Relaxed structures: Im-3m Na(110) on P63/mmc Ho(10-11)

9 cells of Na(110) on 5 of Ho(10-11), with [1-11] along [4-51-3]; the film is strained by +1.3% and +1.3% in the plane and −0.9% along its normal. The learned potential PET-MAD placed the film on the substrate, for up to three pairs of terminations. DFT then relaxed up to 6 Å on each side of the interface, with the rest of the substrate held and the rest of the film rigid, and the same atoms of each slab alone.

The interface (Ho50Na36), relaxed in r2SCAN+rVV10:
86
Lattice="-8.9868 -6.358 0 8.9868 -6.358 0 0 0 38.4" pbc="T T F"
Ho 0.003 -11.705 7.675
Ho -5.389 -5.347 7.675
Ho -1.794 -5.347 7.675
Ho 1.801 -5.347 7.675
Ho 5.396 -5.347 7.675
Ho -3.597 -8.29 8.117
Ho -0.002 -8.29 8.117
Ho 3.593 -8.29 8.117
Ho -1.8 -1.932 8.117
Ho 1.795 -1.932 8.117
Ho -1.797 -10.222 10.308
Ho 1.798 -10.222 10.308
Ho -3.595 -3.864 10.308
Ho 0 -3.864 10.308
Ho 3.595 -3.864 10.308
Ho -5.393 -6.803 10.783
Ho -1.798 -6.803 10.783
Ho 1.796 -6.803 10.783
Ho 5.391 -6.803 10.783
Ho -0.001 -0.446 10.783
Ho -3.595 -8.706 13.14
Ho 0 -8.706 13.14
Ho 3.595 -8.706 13.14
Ho -1.797 -2.348 13.14
Ho 1.797 -2.348 13.14
Ho -7.189 -5.273 13.592
Ho -3.595 -5.273 13.592
Ho 0 -5.273 13.592
Ho 3.595 -5.273 13.592
Ho 7.189 -5.273 13.592
Ho -5.392 -7.153 15.862
Ho -1.791 -7.164 15.895
Ho 1.787 -7.163 15.883
Ho 5.403 -7.163 15.883
Ho -0.006 -0.806 15.895
Ho -3.583 -10.131 16.296
Ho 0.002 -10.148 16.32
Ho 3.595 -10.13 16.294
Ho -1.799 -3.79 16.32
Ho 1.787 -3.773 16.295
Ho -7.148 -5.676 18.532
Ho -3.635 -5.676 18.532
Ho 3.595 -5.667 18.499
Ho 0.03 -5.639 18.577
Ho 7.161 -5.639 18.577
Ho -5.391 -8.665 18.831
Ho 1.812 -8.606 18.909
Ho 5.382 -8.605 18.909
Ho -1.772 -8.54 18.939
Ho -0.022 -2.182 18.94
Na 0.207 -11.284 21.622
Na -2.002 -4.936 21.623
Na -3.352 -10.198 21.701
Na 1.556 -3.835 21.709
Na 3.6 -10.047 21.815
Na 3.595 -6.617 21.817
Na -5.389 -7.092 21.877
Na 0.178 -7.619 21.954
Na 7.023 -7.62 21.959
Na -2.429 -7.669 24.633
Na 0.706 -1.285 24.63
Na 3.622 -3.472 24.841
Na 0.655 -9.774 24.883
Na 0.645 -5.561 24.901
Na 6.632 -5.532 24.898
Na -2.335 -3.421 24.888
Na 3.657 -7.74 24.998
Na -5.335 -5.494 25.029
Na 0.64 -11.909 27.792
Na -2.356 -9.79 27.792
Na 3.635 -9.79 27.792
Na -5.351 -7.67 27.792
Na 0.64 -7.67 27.792
Na 6.631 -7.67 27.792
Na -2.356 -5.551 27.792
Na 3.635 -5.551 27.792
Na 0.64 -3.431 27.792
Na 0.64 -9.785 30.721
Na -2.356 -7.666 30.721
Na 3.635 -7.666 30.721
Na -5.351 -5.547 30.721
Na 0.64 -5.547 30.721
Na 6.631 -5.547 30.721
Na -2.356 -3.427 30.721
Na 3.635 -3.427 30.721
Na 0.64 -1.308 30.721

The strained slab of Im-3m Na(110) alone (Na36), relaxed in r2SCAN+rVV10:
36
Lattice="-8.9868 -6.358 0 8.9868 -6.358 0 0 0 22.4" pbc="T T F"
Na 0.656 -11.915 6.839
Na 3.654 -9.816 6.822
Na -5.325 -7.67 6.823
Na 0.681 -7.678 6.821
Na 6.675 -7.71 6.821
Na 3.7 -5.577 6.821
Na -2.32 -9.773 6.865
Na -2.329 -5.565 6.856
Na 0.685 -3.467 6.854
Na 0.628 -9.787 9.714
Na -2.361 -7.682 9.724
Na 3.651 -7.7 9.713
Na -5.345 -5.553 9.714
Na 0.653 -5.575 9.73
Na 6.621 -5.548 9.734
Na -2.336 -3.441 9.722
Na 3.643 -3.443 9.705
Na 0.658 -1.309 9.722
Na 0.638 -11.911 12.65
Na -2.358 -9.791 12.65
Na 3.633 -9.791 12.65
Na -5.353 -7.672 12.65
Na 0.638 -7.672 12.65
Na 6.629 -7.672 12.65
Na -2.358 -5.553 12.65
Na 3.633 -5.553 12.65
Na 0.638 -3.433 12.65
Na 0.638 -9.787 15.579
Na -2.358 -7.668 15.579
Na 3.634 -7.668 15.579
Na -5.353 -5.549 15.579
Na 0.638 -5.549 15.579
Na 6.629 -5.549 15.579
Na -2.358 -3.429 15.579
Na 3.634 -3.429 15.579
Na 0.638 -1.31 15.579
